Relaxed structures: R-3m NaHoS2(0001) on I222 Ag2BaSnSe4(001)

4 cells of NaHoS2(0001) on 1 of Ag2BaSnSe4(001), with [1-100] along [100]; the film is strained by +4.8% and −4.9% in the plane and +0.4% along its normal. The learned potential PET-MAD placed the film on the substrate, for up to three pairs of terminations. DFT then relaxed up to 6 Å on each side of the interface, with the rest of the substrate held and the rest of the film rigid, and the same atoms of each slab alone.

The interface (12 Ag, 6 Ba, 12 Ho, 12 Na, 24 S, 24 Se and 6 Sn atoms), relaxed in r2SCAN+rVV10:
96
Lattice="7.139 0 0 0 7.4785 0 0 0 60.48" pbc="T T F"
Se 1.985 5.999 7.849
Se 5.136 1.505 7.852
Ag 7.13 0.016 8.002
Sn 3.562 0.009 9.175
Ba 7.136 3.743 9.462
Se 2.142 1.494 10.73
Se 4.992 6.001 10.719
Ag 0.001 0.003 10.926
Ag 3.571 3.747 11.965
Se 5.676 2.244 12.059
Se 1.458 5.241 12.058
Ba 3.57 0 13.492
Sn 0 3.739 13.492
Se 1.465 2.261 14.944
Se 5.674 5.218 14.944
Ag 3.57 3.739 14.984
Ag 0 0 16.175
Se 5.034 1.479 16.214
Se 2.105 6 16.214
Sn 3.57 0 17.666
Ba 0 3.739 17.666
Se 2.105 1.479 19.119
Se 5.034 6 19.119
Ag 0 0 19.158
Ag 3.57 3.739 20.349
Se 5.674 2.261 20.388
Se 1.465 5.218 20.388
Ba 3.57 0 21.841
Sn 0 3.739 21.841
Se 1.465 2.261 23.294
Ag 3.57 3.739 23.333
Se 5.674 5.218 23.294
Ag 0 0 24.524
Se 5.034 1.479 24.563
Se 2.105 6 24.563
Sn 3.57 0 26.016
Ba 0 3.739 26.016
Ag 7.123 0.012 27.516
Se 2.105 1.481 27.457
Se 5.02 5.989 27.457
Ag 3.544 3.748 28.625
Se 5.658 2.243 28.744
Se 1.437 5.253 28.795
Ba 3.563 7.472 30.118
Sn 7.104 3.741 30.221
Se 1.475 2.204 31.57
Se 5.428 5.06 31.608
Ag 3.389 3.476 32.795
Na 6.779 6.87 33.488
Na 6.727 3.159 33.582
S 4.395 3.123 35.046
S 0.847 5.005 35.045
S 4.436 6.88 35.023
S 0.796 1.255 35.097
Ho 2.053 3.129 36.545
Ho 2.12 6.874 36.494
Ho 5.625 1.238 36.59
Ho 5.629 5.029 36.568
S 3.297 5 38.047
S 3.286 1.264 38.061
S 6.861 3.141 38.058
S 6.886 6.864 38.064
Na 0.933 1.263 39.841
Na 4.503 3.132 39.841
Na 0.933 5.002 39.841
Na 4.503 6.872 39.841
S 5.655 1.262 41.62
S 2.086 3.132 41.62
S 5.655 5.002 41.62
S 2.086 6.871 41.62
Ho 3.315 1.262 43.128
Ho 6.885 3.132 43.128
Ho 3.315 5.002 43.128
Ho 6.885 6.871 43.128
S 0.972 1.262 44.637
S 4.541 3.132 44.637
S 0.972 5.001 44.637
S 4.541 6.871 44.637
Na 5.693 1.263 46.416
Na 2.123 3.132 46.416
Na 5.693 5.002 46.416
Na 2.123 6.872 46.416
S 3.359 1.262 48.201
S 6.86 3.132 48.199
S 3.359 5.001 48.201
S 6.86 6.871 48.199
Ho 1.024 1.259 49.66
Ho 1.024 4.998 49.66
Ho 4.534 3.129 49.784
Ho 4.534 6.868 49.784
S 2.202 3.131 51.218
S 2.202 6.87 51.218
S 5.826 1.261 51.28
S 5.826 5 51.28
Na 7.101 3.13 52.628
Na 7.101 6.869 52.628

The strained slab of R-3m NaHoS2(0001) alone (12 Ho, 12 Na and 24 S atoms), relaxed in r2SCAN+rVV10:
48
Lattice="7.139 0 0 0 7.4785 0 0 0 32" pbc="T T F"
Na 6.646 3.135 6.525
Na 6.648 6.874 6.525
S 0.788 1.266 7.877
S 4.403 3.135 7.934
S 0.788 5.004 7.877
S 4.404 6.874 7.933
Ho 2.08 3.134 9.358
Ho 2.08 6.874 9.356
Ho 5.587 1.265 9.469
Ho 5.587 5.004 9.469
S 3.251 1.265 10.916
S 6.882 3.135 10.924
S 3.251 5.005 10.916
S 6.882 6.874 10.923
Na 0.918 1.266 12.71
Na 4.487 3.135 12.71
Na 0.918 5.005 12.71
Na 4.487 6.875 12.71
S 5.64 1.265 14.489
S 2.07 3.135 14.489
S 5.64 5.005 14.489
S 2.07 6.874 14.489
Ho 3.3 1.265 15.997
Ho 6.869 3.135 15.997
Ho 3.3 5.005 15.997
Ho 6.869 6.874 15.997
S 0.956 1.265 17.506
S 4.526 3.135 17.506
S 0.956 5.004 17.506
S 4.526 6.874 17.506
Na 5.677 1.266 19.285
Na 2.108 3.135 19.285
Na 5.677 5.005 19.285
Na 2.108 6.875 19.285
S 3.344 1.265 21.07
S 6.845 3.135 21.068
S 3.344 5.004 21.07
S 6.845 6.874 21.068
Ho 1.009 1.262 22.529
Ho 1.009 5.001 22.529
Ho 4.518 3.132 22.653
Ho 4.518 6.871 22.653
S 5.811 1.264 24.148
S 2.187 3.134 24.087
S 5.811 5.003 24.148
S 2.187 6.873 24.087
Na 7.085 3.133 25.497
Na 7.085 6.872 25.497
